Relaxed structures from a DFT study of the hcp Ru(0001) / 4 atomic planes of rock-salt TiN(001) / hcp Ru(0001) junction

They can include metastable forms and reference structures, such as a clean host or a free molecule. Learned potentials proposed many of the starting structures, and made any amorphous part.

The stack (N44Ru155Ti44), relaxed in r2SCAN under constraints:
243
Lattice="9.6549 0 0 2.9465 10.3986 0 0 0 41" pbc="T T F"
Ru 4.085 0.215 6.5
Ru 6.683 0.865 6.5
Ru 9.281 1.515 6.5
Ru 2.224 2.165 6.5
Ru 4.822 2.815 6.5
Ru 7.42 3.464 6.5
Ru 10.018 4.114 6.5
Ru 2.961 4.764 6.5
Ru 5.558 5.414 6.5
Ru 8.156 6.064 6.5
Ru 10.754 6.714 6.5
Ru 3.697 7.364 6.5
Ru 6.295 8.014 6.5
Ru 8.893 8.664 6.5
Ru 11.491 9.314 6.5
Ru 4.434 9.964 6.5
Ru 9.654 0.002 8.636
Ru 2.597 0.652 8.636
Ru 5.195 1.302 8.636
Ru 7.793 1.952 8.636
Ru 10.391 2.601 8.636
Ru 3.334 3.251 8.636
Ru 5.931 3.901 8.636
Ru 8.529 4.551 8.636
Ru 11.127 5.201 8.636
Ru 4.07 5.851 8.636
Ru 6.668 6.501 8.636
Ru 9.266 7.151 8.636
Ru 11.864 7.801 8.636
Ru 4.807 8.451 8.636
Ru 7.405 9.101 8.636
Ru 10.002 9.75 8.636
Ru 8.159 6.046 10.733
Ru 10.761 6.702 10.731
Ru 3.706 7.361 10.738
Ru 6.3 8.03 10.747
Ru 4.088 0.232 10.785
Ru 6.678 0.872 10.79
Ru 9.275 1.518 10.78
Ru 2.224 2.161 10.779
Ru 4.817 2.805 10.786
Ru 7.404 3.449 10.786
Ru 10.006 4.099 10.773
Ru 2.957 4.745 10.762
Ru 5.556 5.393 10.751
Ru 8.888 8.691 10.759
Ru 11.483 9.346 10.765
Ru 4.433 9.991 10.777
Ru 4.073 5.817 12.843
Ru 6.675 6.489 12.804
Ru 9.272 7.159 12.785
Ru 11.864 7.833 12.787
Ru 4.807 8.481 12.841
Ru 0.006 0.003 12.945
Ru 10.373 2.608 12.943
Ru 8.508 4.519 12.912
Ru 1.472 5.166 12.864
Ru 7.405 9.122 12.928
Ru 2.623 0.651 12.971
Ru 5.219 1.304 13.023
Ru 7.792 1.951 12.992
Ru 3.306 3.249 12.972
Ru 5.896 3.886 12.979
Ru 9.998 9.749 12.959
Ru 8.153 6.094 14.838
Ru 10.762 6.734 14.778
Ru 3.68 7.361 14.789
Ru 6.277 7.962 14.874
Ru 9.309 1.59 15.034
Ru 2.161 2.231 15.036
Ru 5.546 5.513 14.987
Ru 8.869 8.524 15.04
Ru 6.816 0.866 15.149
Ru 11.504 9.192 15.143
Ru 4.215 0.179 15.186
Ru 4.701 2.874 15.16
Ru 7.328 3.521 15.203
Ru 9.966 4.183 15.2
Ru 2.932 4.882 15.156
Ru 4.502 9.905 15.187
Ti 10.56 6.553 17.21
Ti 3.939 7.584 17.229
N 4.732 0.006 17.316
Ti 9.598 0.018 17.303
Ti 2.83 0.925 17.315
N 7.641 0.933 17.301
N 0.947 1.869 17.324
Ti 5.765 1.854 17.327
N 3.905 2.802 17.315
Ti 8.714 2.8 17.347
Ti 1.945 3.709 17.332
N 6.812 3.731 17.317
Ti 4.797 4.665 17.308
N 9.686 4.663 17.295
N 2.905 5.592 17.263
Ti 7.651 5.614 17.271
N 5.789 6.566 17.255
N 8.687 7.579 17.256
Ti 6.832 8.524 17.282
N 11.578 8.541 17.261
N 4.803 9.471 17.289
Ti 9.694 9.47 17.302
N 2.867 0.925 19.417
Ti 7.682 0.931 19.418
Ti 0.953 1.864 19.421
N 5.773 1.869 19.419
Ti 3.865 2.804 19.416
N 8.678 2.812 19.419
N 1.928 3.755 19.415
Ti 6.762 3.751 19.398
N 4.826 4.702 19.397
Ti 9.652 4.701 19.39
Ti 2.885 5.652 19.359
N 7.727 5.652 19.379
Ti 5.791 6.593 19.385
N 10.623 6.597 19.355
N 3.86 7.534 19.351
Ti 8.702 7.538 19.368
N 6.761 8.481 19.378
Ti 11.604 8.474 19.356
Ti 4.831 9.437 19.386
N 9.661 9.431 19.389
Ti 7.716 10.384 19.409
N 12.563 10.379 19.396
Ti 2.877 0.921 21.541
N 7.701 0.925 21.535
Ti 5.767 1.877 21.534
Ti 8.674 2.827 21.521
Ti 1.925 3.748 21.528
N 6.744 3.763 21.538
Ti 4.814 4.689 21.515
N 9.645 4.708 21.528
N 2.886 5.644 21.5
Ti 7.701 5.655 21.5
N 5.79 6.591 21.518
Ti 10.601 6.591 21.482
Ti 3.872 7.531 21.472
N 8.691 7.537 21.509
Ti 6.787 8.483 21.493
N 11.594 8.485 21.477
N 4.845 9.428 21.508
Ti 9.671 9.428 21.494
N 7.745 10.377 21.537
Ti 12.58 10.376 21.503
N 0.95 1.867 21.554
N 3.846 2.81 21.561
N 5.772 1.87 23.55
N 8.68 2.824 23.528
N 1.913 3.756 23.545
N 4.8 4.702 23.538
N 7.711 5.655 23.548
N 10.606 6.593 23.495
N 3.859 7.528 23.482
N 6.774 8.469 23.529
N 9.683 9.437 23.516
N 12.588 10.378 23.523
N 2.892 0.911 23.576
Ti 2.852 5.654 23.639
Ti 5.756 6.606 23.639
Ti 11.592 8.492 23.602
Ti 7.74 0.938 23.664
Ti 0.962 1.873 23.709
Ti 6.734 3.774 23.731
Ti 9.618 4.722 23.697
Ti 8.688 7.523 23.676
Ti 4.856 9.391 23.653
Ti 7.777 10.388 23.674
Ti 3.845 2.81 23.764
Ru 6.041 1.86 25.539
Ru 8.768 2.846 25.527
Ru 4.609 4.791 25.541
Ru 10.645 6.783 25.5
Ru 3.681 7.58 25.483
Ru 7.035 8.445 25.548
Ru 9.819 9.334 25.525
Ru 3.024 10.153 25.521
Ru 2.913 0.529 25.57
Ru 1.848 3.842 25.552
Ru 7.39 5.676 25.562
Ru 11.641 8.528 27.414
Ru 4.62 9.214 27.501
Ru 9.028 7.872 27.551
Ru 6.836 0.204 27.682
Ru 9.432 0.852 27.695
Ru 2.371 1.512 27.731
Ru 4.942 2.029 27.738
Ru 7.555 2.64 27.706
Ru 10.161 3.32 27.691
Ru 3.196 4.001 27.692
Ru 5.801 4.647 27.701
Ru 8.413 5.294 27.726
Ru 10.954 5.906 27.729
Ru 3.883 6.579 27.697
Ru 6.428 7.216 27.676
Ru 7.218 9.911 27.66
Ru 3.116 9.626 29.738
Ru 5.365 0.533 29.806
Ru 7.963 1.186 29.827
Ru 0.892 1.846 29.83
Ru 3.489 2.5 29.848
Ru 6.091 3.14 29.831
Ru 8.695 3.786 29.843
Ru 4.264 5.081 29.842
Ru 6.861 5.736 29.808
Ru 9.456 6.407 29.794
Ru 2.386 7.058 29.778
Ru 4.969 7.706 29.767
Ru 7.578 8.338 29.759
Ru 10.179 8.977 29.759
Ru 5.704 10.281 29.763
Ru 1.659 4.428 29.853
Ru 6.854 0.102 31.926
Ru 9.452 0.752 31.926
Ru 2.395 1.402 31.926
Ru 4.993 2.052 31.926
Ru 7.591 2.702 31.926
Ru 10.189 3.352 31.926
Ru 3.132 4.002 31.926
Ru 5.729 4.652 31.926
Ru 8.327 5.301 31.926
Ru 10.925 5.951 31.926
Ru 3.868 6.601 31.926
Ru 6.466 7.251 31.926
Ru 9.064 7.901 31.926
Ru 11.662 8.551 31.926
Ru 4.605 9.201 31.926
Ru 7.203 9.851 31.926
Ru 5.366 0.539 34.062
Ru 7.964 1.189 34.062
Ru 0.907 1.839 34.062
Ru 3.504 2.489 34.062
Ru 6.102 3.139 34.062
Ru 8.7 3.789 34.062
Ru 1.643 4.438 34.062
Ru 4.241 5.088 34.062
Ru 6.839 5.738 34.062
Ru 9.437 6.388 34.062
Ru 2.38 7.038 34.062
Ru 4.978 7.688 34.062
Ru 7.576 8.338 34.062
Ru 10.173 8.988 34.062
Ru 3.116 9.638 34.062
Ru 5.714 10.288 34.062

The stack (N44Ru155Ti44), relaxed in r2SCAN under constraints:
243
Lattice="9.6549 0 0 2.9465 10.3986 0 0 0 41" pbc="T T F"
Ru 4.085 0.215 6.5
Ru 6.683 0.865 6.5
Ru 9.281 1.515 6.5
Ru 2.224 2.165 6.5
Ru 4.822 2.815 6.5
Ru 7.42 3.464 6.5
Ru 10.018 4.114 6.5
Ru 2.961 4.764 6.5
Ru 5.558 5.414 6.5
Ru 8.156 6.064 6.5
Ru 10.754 6.714 6.5
Ru 3.697 7.364 6.5
Ru 6.295 8.014 6.5
Ru 8.893 8.664 6.5
Ru 11.491 9.314 6.5
Ru 4.434 9.964 6.5
Ru 9.654 0.002 8.636
Ru 2.597 0.652 8.636
Ru 5.195 1.302 8.636
Ru 7.793 1.952 8.636
Ru 10.391 2.601 8.636
Ru 3.334 3.251 8.636
Ru 5.931 3.901 8.636
Ru 8.529 4.551 8.636
Ru 11.127 5.201 8.636
Ru 4.07 5.851 8.636
Ru 6.668 6.501 8.636
Ru 9.266 7.151 8.636
Ru 11.864 7.801 8.636
Ru 4.807 8.451 8.636
Ru 7.405 9.101 8.636
Ru 10.002 9.75 8.636
Ru 2.963 4.746 10.735
Ru 5.566 5.402 10.731
Ru 8.165 6.061 10.737
Ru 10.76 6.729 10.747
Ru 4.079 0.218 10.781
Ru 6.683 0.861 10.777
Ru 9.278 1.505 10.785
Ru 2.209 2.149 10.785
Ru 4.809 2.799 10.774
Ru 7.416 3.446 10.762
Ru 10.016 4.093 10.751
Ru 3.693 7.39 10.759
Ru 6.287 8.046 10.765
Ru 8.891 8.691 10.777
Ru 11.494 9.331 10.786
Ru 4.43 9.971 10.791
Ru 8.533 4.518 12.841
Ru 1.48 5.187 12.806
Ru 4.078 5.857 12.787
Ru 6.672 6.531 12.789
Ru 9.267 7.181 12.837
Ru 5.181 1.308 12.944
Ru 3.31 3.219 12.918
Ru 5.929 3.865 12.863
Ru 11.865 7.823 12.924
Ru 7.409 9.101 12.949
Ru 0.025 0.003 13.022
Ru 2.601 0.649 13.002
Ru 7.767 1.95 12.965
Ru 10.356 2.586 12.979
Ru 4.802 8.45 12.963
Ru 10.027 9.75 12.967
Ru 2.959 4.796 14.848
Ru 5.566 5.43 14.78
Ru 8.146 6.059 14.787
Ru 10.736 6.665 14.863
Ru 4.129 0.29 15.049
Ru 6.632 0.938 15.027
Ru 10.004 4.21 14.994
Ru 3.672 7.228 15.024
Ru 9.163 1.58 15.149
Ru 6.304 7.881 15.134
Ru 2.131 2.221 15.194
Ru 4.767 2.882 15.202
Ru 7.389 3.577 15.158
Ru 8.954 8.597 15.182
Ru 11.614 9.277 15.191
Ru 4.576 9.958 15.166
Ti 5.308 5.243 17.222
Ti 8.327 6.272 17.242
Ti 0.525 0.542 17.321
N 5.353 0.553 17.316
Ti 3.477 1.49 17.344
N 8.318 1.49 17.307
N 1.575 2.418 17.316
Ti 6.369 2.397 17.332
N 4.451 3.349 17.299
Ti 9.219 3.353 17.308
Ti 2.409 4.302 17.273
N 7.325 4.278 17.268
N 10.206 5.249 17.258
N 3.446 6.259 17.256
N 6.341 7.22 17.262
Ti 11.248 7.205 17.277
Ti 4.464 8.145 17.298
N 9.217 8.155 17.285
Ti 7.308 9.096 17.301
N 12.092 9.09 17.311
N 5.345 10.014 17.303
Ti 10.188 10.011 17.317
N 0.533 0.553 19.407
Ti 5.361 0.552 19.413
N 3.441 1.498 19.422
Ti 8.279 1.493 19.419
Ti 1.534 2.44 19.404
N 6.345 2.441 19.419
Ti 4.425 3.385 19.391
N 9.244 3.389 19.401
N 2.489 4.336 19.384
Ti 7.298 4.339 19.362
N 5.386 5.279 19.364
Ti 10.192 5.281 19.378
Ti 3.456 6.211 19.379
N 8.276 6.217 19.365
Ti 6.37 7.151 19.371
N 11.171 7.163 19.373
N 4.421 8.112 19.379
Ti 9.249 8.116 19.384
N 7.323 9.062 19.396
Ti 12.132 9.067 19.395
Ti 5.388 10.014 19.407
N 10.224 10.007 19.409
Ti 0.538 0.561 21.51
Ti 3.46 1.507 21.537
N 8.269 1.502 21.544
N 1.515 2.445 21.542
Ti 6.347 2.45 21.541
N 4.412 3.387 21.546
Ti 9.23 3.401 21.526
Ti 2.467 4.329 21.512
N 7.307 4.334 21.526
Ti 5.374 5.258 21.492
N 10.205 5.278 21.529
N 3.449 6.214 21.509
Ti 8.281 6.215 21.491
N 6.352 7.161 21.498
Ti 11.175 7.158 21.486
Ti 4.426 8.103 21.474
N 9.251 8.112 21.521
Ti 7.333 9.061 21.505
N 12.151 9.058 21.498
N 5.408 10.004 21.505
Ti 10.222 10.003 21.521
N 5.365 0.554 21.553
N 0.547 0.556 23.532
N 9.253 3.398 23.53
N 2.486 4.329 23.543
N 5.373 5.271 23.534
N 8.27 6.231 23.543
N 11.166 7.168 23.503
N 4.416 8.098 23.472
N 7.335 9.046 23.509
N 10.237 10.007 23.548
N 3.453 1.495 23.559
N 6.341 2.44 23.557
Ti 3.42 6.219 23.643
Ti 6.315 7.155 23.616
Ti 12.157 9.038 23.626
Ti 5.411 9.98 23.621
Ti 5.381 0.552 23.73
Ti 8.306 1.509 23.677
Ti 1.534 2.457 23.709
Ti 4.419 3.393 23.749
Ti 7.3 4.35 23.731
Ti 10.187 5.305 23.7
Ti 9.24 8.109 23.689
Ru 0.651 0.313 25.527
Ru 6.645 2.458 25.548
Ru 9.369 3.465 25.535
Ru 5.224 5.365 25.544
Ru 11.144 7.314 25.509
Ru 4.374 8.179 25.468
Ru 7.166 9.011 25.508
Ru 3.446 1.176 25.551
Ru 2.458 4.426 25.554
Ru 7.993 6.257 25.551
Ru 10.448 9.907 25.553
Ru 2.669 9.051 27.437
Ru 5.318 9.76 27.433
Ru 4.966 0.016 27.628
Ru 9.719 8.42 27.618
Ru 7.511 0.744 27.7
Ru 0.462 1.379 27.713
Ru 8.228 3.173 27.721
Ru 1.178 3.841 27.694
Ru 3.866 4.533 27.684
Ru 6.48 5.178 27.681
Ru 9.091 5.842 27.699
Ru 2.005 6.443 27.723
Ru 4.568 7.116 27.681
Ru 7.137 7.759 27.676
Ru 3.047 2.049 27.757
Ru 5.62 2.562 27.767
Ru 3.443 0.413 29.767
Ru 6.04 1.063 29.814
Ru 8.643 1.718 29.835
Ru 1.574 2.38 29.846
Ru 6.771 3.676 29.836
Ru 9.38 4.325 29.838
Ru 4.948 5.617 29.835
Ru 7.544 6.259 29.816
Ru 10.138 6.93 29.791
Ru 3.075 7.594 29.773
Ru 5.651 8.24 29.771
Ru 8.255 8.874 29.762
Ru 10.864 9.513 29.763
Ru 3.8 10.16 29.759
Ru 4.169 3.038 29.861
Ru 2.34 4.963 29.851
Ru 7.536 0.636 31.929
Ru 0.479 1.286 31.929
Ru 3.077 1.936 31.929
Ru 5.675 2.585 31.929
Ru 8.273 3.235 31.929
Ru 1.216 3.885 31.929
Ru 3.814 4.535 31.929
Ru 6.412 5.185 31.929
Ru 9.009 5.835 31.929
Ru 1.952 6.485 31.929
Ru 4.55 7.135 31.929
Ru 7.148 7.785 31.929
Ru 9.746 8.435 31.929
Ru 2.689 9.085 31.929
Ru 5.287 9.735 31.929
Ru 7.885 10.384 31.929
Ru 3.45 0.423 34.065
Ru 6.048 1.073 34.065
Ru 8.646 1.722 34.065
Ru 1.589 2.372 34.065
Ru 4.187 3.022 34.065
Ru 6.784 3.672 34.065
Ru 9.382 4.322 34.065
Ru 2.325 4.972 34.065
Ru 4.923 5.622 34.065
Ru 7.521 6.272 34.065
Ru 10.119 6.922 34.065
Ru 3.062 7.572 34.065
Ru 5.66 8.222 34.065
Ru 8.258 8.871 34.065
Ru 10.856 9.521 34.065
Ru 3.799 10.171 34.065

The stack (N44Ru155Ti44), relaxed in r2SCAN under constraints:
243
Lattice="9.6549 0 0 2.9465 10.3986 0 0 0 41" pbc="T T F"
Ru 4.085 0.215 6.5
Ru 6.683 0.865 6.5
Ru 9.281 1.515 6.5
Ru 2.224 2.165 6.5
Ru 4.822 2.815 6.5
Ru 7.42 3.464 6.5
Ru 10.018 4.114 6.5
Ru 2.961 4.764 6.5
Ru 5.558 5.414 6.5
Ru 8.156 6.064 6.5
Ru 10.754 6.714 6.5
Ru 3.697 7.364 6.5
Ru 6.295 8.014 6.5
Ru 8.893 8.664 6.5
Ru 11.491 9.314 6.5
Ru 4.434 9.964 6.5
Ru 9.654 0.002 8.636
Ru 2.597 0.652 8.636
Ru 5.195 1.302 8.636
Ru 7.793 1.952 8.636
Ru 10.391 2.601 8.636
Ru 3.334 3.251 8.636
Ru 5.931 3.901 8.636
Ru 8.529 4.551 8.636
Ru 11.127 5.201 8.636
Ru 4.07 5.851 8.636
Ru 6.668 6.501 8.636
Ru 9.266 7.151 8.636
Ru 11.864 7.801 8.636
Ru 4.807 8.451 8.636
Ru 7.405 9.101 8.636
Ru 10.002 9.75 8.636
Ru 2.96 4.743 10.744
Ru 5.564 5.398 10.731
Ru 8.164 6.055 10.733
Ru 10.763 6.718 10.741
Ru 4.078 0.22 10.79
Ru 6.679 0.865 10.777
Ru 9.281 1.508 10.781
Ru 2.215 2.152 10.785
Ru 4.805 2.797 10.782
Ru 7.411 3.448 10.768
Ru 10.015 4.094 10.758
Ru 3.7 7.385 10.751
Ru 6.289 8.043 10.763
Ru 8.886 8.695 10.769
Ru 11.492 9.338 10.781
Ru 4.435 9.976 10.788
Ru 1.476 5.174 12.827
Ru 4.08 5.844 12.793
Ru 6.675 6.517 12.788
Ru 9.268 7.184 12.801
Ru 7.773 1.956 12.943
Ru 5.917 3.864 12.887
Ru 8.531 4.515 12.854
Ru 11.866 7.83 12.869
Ru 0.029 0.001 12.991
Ru 2.616 0.649 13.028
Ru 5.19 1.302 12.975
Ru 10.36 2.594 12.978
Ru 3.3 3.228 12.959
Ru 4.806 8.463 12.951
Ru 7.4 9.098 12.961
Ru 10.014 9.752 12.952
Ru 5.557 5.428 14.808
Ru 8.164 6.076 14.775
Ru 10.74 6.7 14.805
Ru 2.953 4.834 14.925
Ru 3.674 7.279 14.918
Ru 6.687 0.95 15.023
Ru 4.196 0.246 15.13
Ru 9.199 1.585 15.068
Ru 9.993 4.233 15.108
Ru 6.275 7.857 15.095
Ru 2.11 2.223 15.173
Ru 4.743 2.875 15.203
Ru 7.378 3.547 15.188
Ru 8.919 8.559 15.152
Ru 11.575 9.264 15.19
Ru 4.576 9.933 15.189
N 10.026 5.045 17.247
Ti 8.046 6.046 17.225
Ti 0.308 0.369 17.313
N 5.121 0.382 17.305
Ti 3.259 1.318 17.337
N 8.093 1.318 17.314
Ti 6.19 2.246 17.343
N 1.384 2.251 17.315
N 4.278 3.18 17.313
Ti 9.06 3.168 17.321
Ti 2.254 4.126 17.293
N 7.151 4.113 17.284
Ti 5.112 5.069 17.251
N 3.258 6.047 17.259
N 6.155 7.045 17.254
Ti 11.055 7.043 17.251
Ti 4.295 7.971 17.292
N 9.04 7.986 17.268
Ti 7.152 8.922 17.305
N 11.916 8.925 17.295
N 5.147 9.853 17.319
Ti 10.002 9.857 17.308
N 8.095 6.047 19.348
N 0.335 0.379 19.412
Ti 5.151 0.383 19.418
N 3.245 1.322 19.43
Ti 8.072 1.315 19.411
Ti 1.344 2.255 19.41
N 6.151 2.262 19.429
Ti 4.244 3.201 19.4
N 9.057 3.207 19.406
N 2.302 4.156 19.39
Ti 7.119 4.153 19.385
N 5.199 5.104 19.368
Ti 10.005 5.11 19.36
Ti 3.26 6.044 19.38
Ti 6.176 6.988 19.38
N 10.985 6.988 19.356
N 4.229 7.938 19.376
Ti 9.071 7.937 19.374
N 7.13 8.888 19.391
Ti 11.95 8.893 19.387
Ti 5.191 9.843 19.405
N 10.029 9.835 19.405
Ti 0.334 0.378 21.534
N 8.066 1.323 21.55
N 1.323 2.267 21.541
Ti 9.051 3.205 21.517
Ti 2.296 4.152 21.507
N 7.121 4.156 21.509
Ti 5.177 5.09 21.479
N 10.024 5.101 21.495
N 3.267 6.044 21.51
Ti 8.094 6.044 21.455
N 6.166 6.99 21.497
Ti 11.004 6.984 21.462
Ti 4.242 7.935 21.475
N 9.063 7.938 21.502
Ti 7.139 8.899 21.494
N 11.959 8.88 21.513
N 5.209 9.83 21.525
Ti 10.026 9.839 21.522
N 5.164 0.38 21.566
Ti 3.253 1.33 21.557
Ti 6.145 2.26 21.551
N 4.223 3.209 21.557
N 0.315 0.364 23.528
N 9.062 3.221 23.529
N 2.312 4.16 23.533
N 5.207 5.101 23.522
N 8.104 6.054 23.499
N 10.995 6.988 23.507
N 4.225 7.925 23.491
N 7.125 8.882 23.502
N 10.025 9.824 23.528
N 3.246 1.323 23.606
N 6.134 2.265 23.615
Ti 7.144 4.205 23.634
Ti 10.034 5.141 23.634
Ti 3.28 6.064 23.636
Ti 6.169 6.987 23.605
Ti 9.049 7.914 23.627
Ti 8.066 1.314 23.733
Ti 1.306 2.289 23.703
Ti 11.945 8.83 23.665
Ti 5.194 9.783 23.678
Ti 5.154 0.357 23.763
Ti 4.23 3.224 23.755
Ru 0.09 0.177 25.521
Ru 9.336 3.411 25.532
Ru 2.464 4.264 25.546
Ru 5.273 5.118 25.538
Ru 8.066 5.956 25.514
Ru 10.928 6.853 25.526
Ru 4.331 7.937 25.49
Ru 7.122 8.816 25.499
Ru 9.905 9.691 25.524
Ru 2.741 1.144 25.582
Ru 6.609 2.579 25.592
Ru 1.524 3.233 27.626
Ru 4.168 3.917 27.589
Ru 6.804 4.61 27.554
Ru 9.436 5.304 27.575
Ru 4.961 6.63 27.649
Ru 7.552 7.278 27.647
Ru 3.056 8.547 27.6
Ru 5.674 9.164 27.569
Ru 8.285 9.801 27.619
Ru 7.998 0.086 27.67
Ru 8.597 2.599 27.719
Ru 2.389 5.959 27.655
Ru 10.134 7.935 27.667
Ru 0.91 0.723 27.763
Ru 3.533 1.385 27.819
Ru 5.995 1.98 27.805
Ru 1.995 1.829 29.849
Ru 7.178 3.131 29.799
Ru 9.777 3.771 29.771
Ru 2.723 4.41 29.769
Ru 5.33 5.055 29.77
Ru 7.929 5.695 29.754
Ru 10.521 6.349 29.762
Ru 3.463 7.014 29.773
Ru 6.053 7.672 29.781
Ru 8.643 8.326 29.79
Ru 11.243 8.967 29.801
Ru 4.187 9.601 29.807
Ru 6.789 10.248 29.835
Ru 6.448 0.497 29.851
Ru 9.049 1.162 29.851
Ru 4.584 2.496 29.868
Ru 7.93 0.076 31.925
Ru 0.873 0.726 31.925
Ru 3.471 1.376 31.925
Ru 6.068 2.026 31.925
Ru 8.666 2.676 31.925
Ru 1.609 3.326 31.925
Ru 4.207 3.976 31.925
Ru 6.805 4.626 31.925
Ru 9.403 5.275 31.925
Ru 2.346 5.925 31.925
Ru 4.944 6.575 31.925
Ru 7.542 7.225 31.925
Ru 10.14 7.875 31.925
Ru 3.083 8.525 31.925
Ru 5.68 9.175 31.925
Ru 8.278 9.825 31.925
Ru 6.441 0.513 34.062
Ru 9.039 1.163 34.062
Ru 1.982 1.813 34.062
Ru 4.58 2.463 34.062
Ru 7.178 3.113 34.062
Ru 9.776 3.763 34.062
Ru 2.719 4.412 34.062
Ru 5.317 5.062 34.062
Ru 7.915 5.712 34.062
Ru 10.512 6.362 34.062
Ru 3.455 7.012 34.062
Ru 6.053 7.662 34.062
Ru 8.651 8.312 34.062
Ru 11.249 8.962 34.062
Ru 4.192 9.612 34.062
Ru 6.79 10.262 34.062
